Relaxed crystal structures

MgZn3BeSe5 (P3m1), relaxed in r2SCAN:
{"group": "P3m1", "cell": {"a": 3.944, "c": 16.123}, "sites": [["Se", "1a", 0, 0, 0], ["Mg", "1c", "2/3", "1/3", 0.0665], ["Se", "1b", "1/3", "2/3", 0.2035], ["Be", "1a", 0, 0, 0.2501], ["Se", "1a", 0, 0, 0.3862], ["Zn", "1c", "2/3", "1/3", 0.4401], ["Se", "1c", "2/3", "1/3", 0.5907], ["Zn", "1b", "1/3", "2/3", 0.6449], ["Se", "1b", "1/3", "2/3", 0.7956], ["Zn", "1a", 0, 0, 0.8496]]}

LiMgZn2AlSe5 (P3m1), relaxed in r2SCAN:
{"group": "P3m1", "cell": {"a": 3.977, "c": 16.675}, "sites": [["Se", "1a", 0, 0, 0], ["Mg", "1c", "2/3", "1/3", 0.094], ["Se", "1b", "1/3", "2/3", 0.1771], ["Li", "1a", 0, 0, 0.2474], ["Se", "1a", 0, 0, 0.4024], ["Zn", "1c", "2/3", "1/3", 0.4442], ["Se", "1c", "2/3", "1/3", 0.602], ["Zn", "1b", "1/3", "2/3", 0.6428], ["Se", "1b", "1/3", "2/3", 0.8018], ["Al", "1a", 0, 0, 0.8661]]}

LiMg2Zn3Be3ScSe10 (Pm), relaxed in r2SCAN:
{"group": "Pm", "cell": {"a": 6.719, "b": 3.829, "c": 16.041, "beta": 98.56}, "sites": [["Se", "1a", 0.001, 0, 0.004], ["Se", "1b", 0.5033, 0.5, 0.9939], ["Sc", "1a", 0.6996, 0, 0.0873], ["Mg", "1b", 0.2017, 0.5, 0.0839], ["Se", "1a", 0.4036, 0, 0.1953], ["Se", "1b", 0.8957, 0.5, 0.1918], ["Li", "1a", 0.0991, 0, 0.2791], ["Mg", "1b", 0.6076, 0.5, 0.2815], ["Se", "1a", 0.784, 0, 0.4061], ["Se", "1b", 0.2542, 0.5, 0.405], ["Zn", "1a", 0.4574, 0, 0.4631], ["Be", "1b", 0.9656, 0.5, 0.4607], ["Se", "1a", 0.5348, 0, 0.6134], ["Se", "1b", -0.0047, 0.5, 0.6012], ["Zn", "1a", 0.201, 0, 0.6574], ["Be", "1b", 0.7017, 0.5, 0.6568], ["Se", "1a", 0.2768, 0, 0.8099], ["Se", "1b", 0.7413, 0.5, 0.7973], ["Zn", "1a", 0.9423, 0, 0.8534], ["Be", "1b", 0.4489, 0.5, 0.8526]]}

LiMg6Zn3Be3ScS14 (Pm), relaxed in r2SCAN:
{"group": "Pm", "cell": {"a": 6.367, "b": 3.653, "c": 21.163, "beta": 95.56}, "sites": [["S", "1a", 0.001, 0, 0.003], ["S", "1b", 0.4925, 0.5, 0.9949], ["Sc", "1a", 0.3529, 0, 0.0612], ["Mg", "1b", 0.8476, 0.5, 0.0611], ["S", "1a", 0.7112, 0, 0.1383], ["S", "1b", 0.2179, 0.5, 0.1387], ["Mg", "1a", 0.0681, 0, 0.2111], ["Mg", "1b", 0.5716, 0.5, 0.2112], ["S", "1a", 0.4235, 0, 0.2811], ["S", "1b", 0.928, 0.5, 0.2809], ["Mg", "1a", 0.779, 0, 0.3541], ["Mg", "1b", 0.286, 0.5, 0.3541], ["S", "1a", 0.1365, 0, 0.4259], ["S", "1b", 0.6389, 0.5, 0.4223], ["Li", "1a", 0.494, 0, 0.4852], ["Mg", "1b", 0.98, 0.5, 0.487], ["S", "1a", 0.8662, 0, 0.5758], ["S", "1b", 0.3966, 0.5, 0.5763], ["Zn", "1a", 0.2278, 0, 0.6171], ["Be", "1b", 0.7174, 0.5, 0.6145], ["S", "1a", 0.2353, 0, 0.7246], ["S", "1b", 0.7708, 0.5, 0.7147], ["Zn", "1a", 0.5972, 0, 0.755], ["Be", "1b", 0.0955, 0.5, 0.755], ["S", "1a", 0.6088, 0, 0.8643], ["S", "1b", 0.139, 0.5, 0.8548], ["Zn", "1a", 0.971, 0, 0.8953], ["Be", "1b", 0.4624, 0.5, 0.894]]}

LiMg2Zn3Be3ScSe10 (Pm), relaxed in r2SCAN:
{"group": "Pm", "cell": {"a": 6.823, "b": 3.857, "c": 16.062, "beta": 89.23}, "sites": [["Se", "1a", 0, 0, 0.004], ["Se", "1b", 0.5192, 0.5, 0.9947], ["Sc", "1a", 0.6707, 0, 0.088], ["Mg", "1b", 0.1832, 0.5, 0.0731], ["Se", "1a", 0.3328, 0, 0.1913], ["Se", "1b", 0.8132, 0.5, 0.1935], ["Li", "1a", -0.005, 0, 0.2607], ["Zn", "1b", 0.4907, 0.5, 0.2657], ["Se", "1a", 0.0156, 0, 0.4121], ["Se", "1b", 0.4759, 0.5, 0.4149], ["Zn", "1a", 0.6768, 0, 0.4602], ["Be", "1b", 0.1497, 0.5, 0.4608], ["Se", "1a", 0.687, 0, 0.6126], ["Se", "1b", 0.1373, 0.5, 0.6013], ["Mg", "1a", 0.3307, 0, 0.6581], ["Be", "1b", 0.8334, 0.5, 0.6555], ["Se", "1a", 0.355, 0, 0.8163], ["Se", "1b", 0.8222, 0.5, 0.7978], ["Zn", "1a", 0.0013, 0, 0.8525], ["Be", "1b", 0.5124, 0.5, 0.8541]]}

LiMgZnBeScSe5 (Pm), relaxed in r2SCAN:
{"group": "Pm", "cell": {"a": 6.705, "b": 3.845, "c": 16.09, "beta": 97.73}, "sites": [["Se", "1a", 0.001, 0, 0.004], ["Se", "1b", 0.4881, 0.5, 0.9961], ["Sc", "1a", 0.3573, 0, 0.0873], ["Mg", "1b", 0.852, 0.5, 0.0813], ["Se", "1a", 0.7262, 0, 0.1936], ["Se", "1b", 0.2358, 0.5, 0.1949], ["Mg", "1a", 0.0983, 0, 0.3014], ["Sc", "1b", 0.6023, 0.5, 0.301], ["Se", "1a", 0.4641, 0, 0.3918], ["Se", "1b", 0.9603, 0.5, 0.3894], ["Li", "1a", 0.8333, 0, 0.4907], ["Li", "1b", 0.3127, 0.5, 0.4916], ["Se", "1a", 0.1941, 0, 0.6057], ["Se", "1b", 0.7283, 0.5, 0.6062], ["Zn", "1a", 0.5581, 0, 0.6607], ["Be", "1b", 0.0593, 0.5, 0.6574], ["Se", "1a", 0.5885, 0, 0.8133], ["Se", "1b", 0.1199, 0.5, 0.7984], ["Zn", "1a", 0.9544, 0, 0.8515], ["Be", "1b", 0.4462, 0.5, 0.8534]]}

NaMgZnBeScSe5 (Pm), relaxed in r2SCAN:
{"group": "Pm", "cell": {"a": 6.743, "b": 3.873, "c": 16.567, "beta": 97.8}, "sites": [["Se", "1a", 0.001, 0, 0.004], ["Se", "1b", 0.4873, 0.5, 0.9963], ["Sc", "1a", 0.3569, 0, 0.085], ["Mg", "1b", 0.8518, 0.5, 0.0781], ["Se", "1a", 0.7258, 0, 0.1868], ["Se", "1b", 0.2361, 0.5, 0.1884], ["Mg", "1a", 0.0981, 0, 0.2933], ["Sc", "1b", 0.6032, 0.5, 0.291], ["Se", "1a", 0.4636, 0, 0.3777], ["Se", "1b", 0.9599, 0.5, 0.3764], ["Na", "1a", 0.8356, 0, 0.4933], ["Na", "1b", 0.3318, 0.5, 0.4967], ["Se", "1a", 0.1946, 0, 0.6188], ["Se", "1b", 0.7268, 0.5, 0.6191], ["Zn", "1a", 0.5578, 0, 0.6719], ["Be", "1b", 0.06, 0.5, 0.6679], ["Se", "1a", 0.5881, 0, 0.8197], ["Se", "1b", 0.1189, 0.5, 0.8047], ["Zn", "1a", 0.9541, 0, 0.8561], ["Be", "1b", 0.4454, 0.5, 0.8583]]}

LiMgZnBeScSe5 (Pm), relaxed in r2SCAN:
{"group": "Pm", "cell": {"a": 6.728, "b": 3.861, "c": 16.458, "beta": 82.28}, "sites": [["Se", "1a", 0.999, 0, 0.004], ["Se", "1b", 0.4883, 0.5, 0.9973], ["Sc", "1a", 0.2997, 0, 0.0846], ["Mg", "1b", 0.7998, 0.5, 0.0762], ["Se", "1a", 0.602, 0, 0.1907], ["Se", "1b", 0.1106, 0.5, 0.1924], ["Mg", "1a", 0.904, 0, 0.2931], ["Sc", "1b", 0.4098, 0.5, 0.2924], ["Se", "1a", 0.2121, 0, 0.3828], ["Se", "1b", 0.7094, 0.5, 0.3827], ["Li", "1a", 0.5164, 0, 0.4678], ["Li", "1b", 0.013, 0.5, 0.469], ["Se", "1a", 0.4444, 0, 0.618], ["Se", "1b", 0.9804, 0.5, 0.6191], ["Zn", "1a", 0.7748, 0, 0.6645], ["Be", "1b", 0.2827, 0.5, 0.6626], ["Se", "1a", 0.7074, 0, 0.8175], ["Se", "1b", 0.2489, 0.5, 0.8035], ["Zn", "1a", 0.0492, 0, 0.8518], ["Be", "1b", 0.541, 0.5, 0.8545]]}

LiMgZnBeScSe5 (P1), relaxed in r2SCAN:
{"group": "P1", "cell": {"a": 6.667, "b": 7.72, "c": 16.101, "alpha": 89.99, "beta": 97.71, "gamma": 90.01}, "sites": [["Se", "1a", 0, 0, 0.996], ["Se", "1a", -0.0018, 0.5034, 0.0046], ["Se", "1a", 0.4903, 0.2539, 0.9968], ["Se", "1a", 0.4948, 0.7509, 0.0037], ["Sc", "1a", 0.3532, 0.0039, 0.0864], ["Sc", "1a", 0.3555, 0.5008, 0.0891], ["Mg", "1a", 0.8559, 0.2474, 0.0794], ["Mg", "1a", 0.8609, 0.7562, 0.0832], ["Se", "1a", 0.7256, 0.004, 0.1939], ["Se", "1a", 0.7241, 0.5007, 0.1953], ["Se", "1a", 0.2297, 0.2501, 0.1948], ["Se", "1a", 0.2289, 0.7544, 0.1947], ["Mg", "1a", 0.0935, 0.0027, 0.3036], ["Mg", "1a", 0.0903, 0.5014, 0.3018], ["Sc", "1a", 0.6009, 0.2523, 0.3014], ["Sc", "1a", 0.5989, 0.7523, 0.3001], ["Se", "1a", 0.4614, 0.0017, 0.3917], ["Se", "1a", 0.4575, 0.503, 0.3898], ["Se", "1a", 0.9576, 0.2528, 0.3927], ["Se", "1a", 0.9554, 0.7512, 0.3905], ["Li", "1a", 0.8303, -0.0025, 0.4891], ["Li", "1a", 0.8217, 0.5058, 0.4911], ["Li", "1a", 0.3225, 0.2573, 0.4926], ["Li", "1a", 0.316, 0.749, 0.493], ["Se", "1a", 0.1821, 0.9865, 0.6029], ["Se", "1a", 0.2075, 0.5184, 0.6105], ["Se", "1a", 0.6806, 0.2686, 0.6032], ["Se", "1a", 0.7064, 0.7362, 0.6106], ["Zn", "1a", 0.5479, 0.0004, 0.6597], ["Be", "1a", 0.5449, 0.5031, 0.6602], ["Zn", "1a", 0.0459, 0.2545, 0.6588], ["Be", "1a", 0.0435, 0.7517, 0.6593], ["Se", "1a", 0.6131, 0.0179, 0.8126], ["Se", "1a", 0.5825, 0.4871, 0.8015], ["Se", "1a", 0.1121, 0.2372, 0.8113], ["Se", "1a", 0.0809, 0.7672, 0.8003], ["Be", "1a", 0.9511, 0.005, 0.855], ["Zn", "1a", 0.9452, 0.4999, 0.8523], ["Be", "1a", 0.4474, 0.2496, 0.8538], ["Zn", "1a", 0.4419, 0.7548, 0.8498]]}

LiMgZnBeScSe5 (Pc), relaxed in r2SCAN:
{"group": "Pc", "cell": {"a": 16.111, "b": 7.713, "c": 6.664, "beta": 97.8}, "sites": [["Li", "2a", 0, 0.1243, 0], ["Li", "2a", 0.0024, 0.3743, 0.5018], ["Mg", "2a", 0.1896, 0.3764, 0.2264], ["Mg", "2a", 0.4089, 0.129, 0.4734], ["Zn", "2a", 0.6411, 0.1274, 0.8846], ["Zn", "2a", 0.8338, 0.3726, 0.7806], ["Be", "2a", 0.6394, 0.3788, 0.377], ["Be", "2a", 0.8331, 0.1244, 0.2838], ["Sc", "2a", 0.1927, 0.128, 0.739], ["Sc", "2a", 0.4066, 0.3744, 0.9682], ["Se", "2a", 0.0996, 0.3731, 0.8638], ["Se", "2a", 0.1033, 0.1224, 0.3741], ["Se", "2a", 0.2972, 0.1263, 0.1015], ["Se", "2a", 0.2992, 0.3765, 0.6035], ["Se", "2a", 0.489, 0.1239, 0.8361], ["Se", "2a", 0.4962, 0.3782, 0.329], ["Se", "2a", 0.6812, 0.3896, 0.7139], ["Se", "2a", 0.6921, 0.1401, 0.2463], ["Se", "2a", 0.8825, 0.1083, 0.6213], ["Se", "2a", 0.8899, 0.3589, 0.1468]]}

NaMgZnBeScSe5 (Pm), relaxed in HSEsol:
{"group": "Pm", "cell": {"a": 6.686, "b": 3.845, "c": 16.449, "beta": 97.82}, "sites": [["Se", "1a", 0.001, 0, 0.004], ["Se", "1b", 0.486, 0.5, 0.996], ["Sc", "1a", 0.3577, 0, 0.0849], ["Mg", "1b", 0.8508, 0.5, 0.0776], ["Se", "1a", 0.7245, 0, 0.1864], ["Se", "1b", 0.2357, 0.5, 0.1876], ["Mg", "1a", 0.0974, 0, 0.2925], ["Sc", "1b", 0.6013, 0.5, 0.2898], ["Se", "1a", 0.4627, 0, 0.3767], ["Se", "1b", 0.9585, 0.5, 0.3752], ["Na", "1a", 0.8349, 0, 0.4927], ["Na", "1b", 0.3304, 0.5, 0.4964], ["Se", "1a", 0.193, 0, 0.6192], ["Se", "1b", 0.7267, 0.5, 0.6193], ["Zn", "1a", 0.557, 0, 0.672], ["Be", "1b", 0.0594, 0.5, 0.6679], ["Se", "1a", 0.5871, 0, 0.82], ["Se", "1b", 0.1192, 0.5, 0.8045], ["Zn", "1a", 0.954, 0, 0.8559], ["Be", "1b", 0.4451, 0.5, 0.8582]]}

NaLiMg3Zn3Be4Sc2Se14 (Pm), relaxed in HSEsol:
{"group": "Pm", "cell": {"a": 6.699, "b": 3.825, "c": 22.484, "beta": 95.85}, "sites": [["Se", "1a", 0.001, 0, 0.0027], ["Se", "1b", 0.5095, 0.5, 0.995], ["Sc", "1a", 0.6889, 0, 0.0601], ["Mg", "1b", 0.196, 0.5, 0.056], ["Se", "1a", 0.3847, 0, 0.1352], ["Se", "1b", 0.8688, 0.5, 0.1356], ["Mg", "1a", 0.068, 0, 0.2102], ["Sc", "1b", 0.5676, 0.5, 0.2114], ["Se", "1a", 0.7593, 0, 0.2753], ["Se", "1b", 0.253, 0.5, 0.271], ["Na", "1a", 0.4435, 0, 0.3549], ["Li", "1b", 0.9728, 0.5, 0.3481], ["Se", "1a", 0.123, 0, 0.4361], ["Se", "1b", 0.5959, 0.5, 0.4441], ["Zn", "1a", 0.8004, 0, 0.4794], ["Be", "1b", 0.2863, 0.5, 0.4746], ["Se", "1a", 0.8626, 0, 0.5871], ["Se", "1b", 0.2989, 0.5, 0.5742], ["Mg", "1a", 0.5103, 0, 0.6147], ["Be", "1b", 0.0167, 0.5, 0.6175], ["Se", "1a", 0.582, 0, 0.7274], ["Se", "1b", 0.0456, 0.5, 0.7191], ["Zn", "1a", 0.2432, 0, 0.7575], ["Be", "1b", 0.7444, 0.5, 0.7567], ["Se", "1a", 0.3031, 0, 0.8663], ["Se", "1b", 0.7678, 0.5, 0.8568], ["Zn", "1a", 0.9619, 0, 0.8949], ["Be", "1b", 0.4695, 0.5, 0.8941]]}

Na2Mg3Zn3Be4Sc2Se14 (Pm), relaxed in HSEsol:
{"group": "Pm", "cell": {"a": 6.692, "b": 3.836, "c": 22.706, "beta": 95.29}, "sites": [["Se", "1a", 0.001, 0, 0.003], ["Se", "1b", 0.5114, 0.5, 0.9965], ["Sc", "1a", 0.6889, 0, 0.0609], ["Mg", "1b", 0.1934, 0.5, 0.056], ["Se", "1a", 0.3793, 0, 0.1341], ["Se", "1b", 0.8675, 0.5, 0.1351], ["Mg", "1a", 0.0642, 0, 0.2104], ["Sc", "1b", 0.5599, 0.5, 0.2091], ["Se", "1a", 0.7469, 0, 0.2718], ["Se", "1b", 0.2497, 0.5, 0.2701], ["Na", "1a", 0.4371, 0, 0.3553], ["Na", "1b", 0.949, 0.5, 0.3579], ["Se", "1a", 0.1578, 0, 0.4477], ["Se", "1b", 0.6092, 0.5, 0.4442], ["Mg", "1a", 0.8162, 0, 0.4876], ["Be", "1b", 0.3145, 0.5, 0.4839], ["Se", "1a", 0.8809, 0, 0.5976], ["Se", "1b", 0.3369, 0.5, 0.5846], ["Zn", "1a", 0.5334, 0, 0.6225], ["Be", "1b", 0.0412, 0.5, 0.6262], ["Se", "1a", 0.5909, 0, 0.7297], ["Se", "1b", 0.0597, 0.5, 0.7254], ["Zn", "1a", 0.2553, 0, 0.7625], ["Be", "1b", 0.7525, 0.5, 0.7595], ["Se", "1a", 0.3099, 0, 0.8696], ["Se", "1b", 0.7722, 0.5, 0.8585], ["Zn", "1a", 0.9652, 0, 0.8965], ["Be", "1b", 0.4747, 0.5, 0.897]]}

NaMgZnBeScSe5 (Pm), relaxed in HSEsol:
{"group": "Pm", "cell": {"a": 6.676, "b": 7.704, "c": 16.456, "beta": 97.69}, "sites": [["Se", "2c", 0.001, 0.2486, 0.003], ["Se", "1a", 0.4882, 0, 0.9917], ["Se", "1b", 0.4994, 0.5, 0.002], ["Sc", "2c", 0.359, 0.2471, 0.0834], ["Mg", "1a", 0.8505, 0, 0.0771], ["Mg", "1b", 0.863, 0.5, 0.0804], ["Se", "2c", 0.7257, 0.2485, 0.1864], ["Se", "1a", 0.237, 0, 0.187], ["Se", "1b", 0.2348, 0.5, 0.1866], ["Mg", "2c", 0.096, 0.2501, 0.2927], ["Sc", "1a", 0.6022, 0, 0.2891], ["Sc", "1b", 0.6011, 0.5, 0.2886], ["Se", "2c", 0.4628, 0.2507, 0.3752], ["Se", "1a", 0.9577, 0, 0.3758], ["Se", "1b", 0.9557, 0.5, 0.3761], ["Na", "2c", 0.8322, 0.2481, 0.4954], ["Na", "1a", 0.335, 0, 0.4916], ["Na", "1b", 0.3265, 0.5, 0.493], ["Se", "2c", 0.215, 0.2351, 0.617], ["Se", "1a", 0.7152, 0, 0.6236], ["Se", "1b", 0.6802, 0.5, 0.6212], ["Be", "2c", 0.5525, 0.243, 0.6677], ["Be", "1a", 0.0621, 0, 0.6663], ["Zn", "1b", 0.0521, 0.5, 0.6636], ["Se", "2c", 0.5903, 0.2341, 0.8043], ["Se", "1a", 0.122, 0, 0.8024], ["Se", "1b", 0.095, 0.5, 0.8098], ["Zn", "2c", 0.9477, 0.2401, 0.8553], ["Be", "1a", 0.4468, 0, 0.8516], ["Zn", "1b", 0.4521, 0.5, 0.8528]]}

NaMgZnBeScSe5 (P1), relaxed in r2SCAN:
{"group": "P1", "cell": {"a": 6.732, "b": 7.764, "c": 16.566, "alpha": 90.05, "beta": 97.66, "gamma": 90.02}, "sites": [["Se", "1a", 0.001, 0.249, 0.0035], ["Se", "1a", -0.001, 0.7483, 0.0022], ["Se", "1a", 0.4866, -0.0033, 0.9943], ["Se", "1a", 0.4946, 0.4995, 0.0027], ["Sc", "1a", 0.3572, 0.2463, 0.0849], ["Sc", "1a", 0.3546, 0.7504, 0.0851], ["Mg", "1a", 0.8504, -0.0018, 0.077], ["Mg", "1a", 0.8592, 0.4992, 0.0809], ["Se", "1a", 0.7245, 0.2472, 0.1876], ["Se", "1a", 0.7243, 0.75, 0.1875], ["Se", "1a", 0.2334, -0.0012, 0.1884], ["Se", "1a", 0.2318, 0.4984, 0.1884], ["Mg", "1a", 0.0942, 0.2488, 0.2938], ["Mg", "1a", 0.0942, 0.7489, 0.2938], ["Sc", "1a", 0.601, -0.0013, 0.2913], ["Sc", "1a", 0.5999, 0.4991, 0.2909], ["Se", "1a", 0.4599, 0.2492, 0.3777], ["Se", "1a", 0.4604, 0.7488, 0.3774], ["Se", "1a", 0.9569, -0.0008, 0.3774], ["Se", "1a", 0.9556, 0.4987, 0.377], ["Na", "1a", 0.8273, 0.2491, 0.4944], ["Na", "1a", 0.8366, 0.7489, 0.4938], ["Na", "1a", 0.328, -0.0019, 0.4961], ["Na", "1a", 0.3277, 0.5005, 0.496], ["Se", "1a", 0.1837, 0.2498, 0.6176], ["Se", "1a", 0.2111, 0.7496, 0.6217], ["Se", "1a", 0.7162, 0.9855, 0.6198], ["Se", "1a", 0.7093, 0.5142, 0.6208], ["Zn", "1a", 0.5523, 0.2476, 0.6677], ["Be", "1a", 0.5558, 0.753, 0.6686], ["Be", "1a", 0.0574, -0.0042, 0.6671], ["Be", "1a", 0.05, 0.5032, 0.6657], ["Se", "1a", 0.5931, 0.2338, 0.8149], ["Se", "1a", 0.5908, 0.7643, 0.8056], ["Se", "1a", 0.1206, -0.0013, 0.8034], ["Se", "1a", 0.0915, 0.4991, 0.8006], ["Zn", "1a", 0.9537, 0.2432, 0.856], ["Zn", "1a", 0.9487, 0.7546, 0.8543], ["Be", "1a", 0.4457, -0.0034, 0.8546], ["Zn", "1a", 0.4447, 0.5023, 0.8536]]}

NaMgZnBeScSe5 (R3m), relaxed in r2SCAN:
{"group": "R3m", "cell": {"a": 3.939, "c": 50.238}, "sites": [["Se", "3a", 0, 0, 0], ["Sc", "3a", 0, 0, 0.696], ["Se", "3a", 0, 0, 0.3927], ["Na", "3a", 0, 0, 0.0978], ["Se", "3a", 0, 0, 0.8046], ["Be", "3a", 0, 0, 0.4858], ["Se", "3a", 0, 0, 0.5298], ["Zn", "3a", 0, 0, 0.2134], ["Se", "3a", 0, 0, 0.262], ["Mg", "3a", 0, 0, 0.9489]]}
